Relaxed point defects in TiNb4AlSn2 (I4/mcm)

Each is one defect in a periodic cell, named by the atoms that it adds and removes. Nearby atoms may have rearranged, and its site needn't be the most stable one. Unless it was free, the lattice is the bulk crystal's, which may come from another functional.

One interstitial He atom (Al2HeNb8Sn4Ti2), relaxed in PBEsol with the lattice free:
17
Lattice="0 0 5.1088 5.3359 -5.3359 -7.6633 5.331 5.331 7.6633" pbc="T T T"
Nb 6.129 -3.183 -2.511
Sn 3.58 -1.791 -2.511
Nb 4.583 -3.094 0.043
Sn 7.091 -1.76 0.044
Nb 2.376 -0.805 0.043
Al 0.069 -0.069 1.321
Ti 5.277 0.054 1.295
He 6.231 -0.9 2.598
Nb 8.514 -0.798 2.598
Nb 2.353 0.791 2.598
Sn 7.122 1.751 2.598
Al 0.069 -0.069 3.875
Ti 5.277 0.054 3.901
Nb 8.425 0.748 5.152
Sn 3.565 1.766 5.152
Nb 6.136 2.955 5.152
Nb 4.54 2.978 7.706
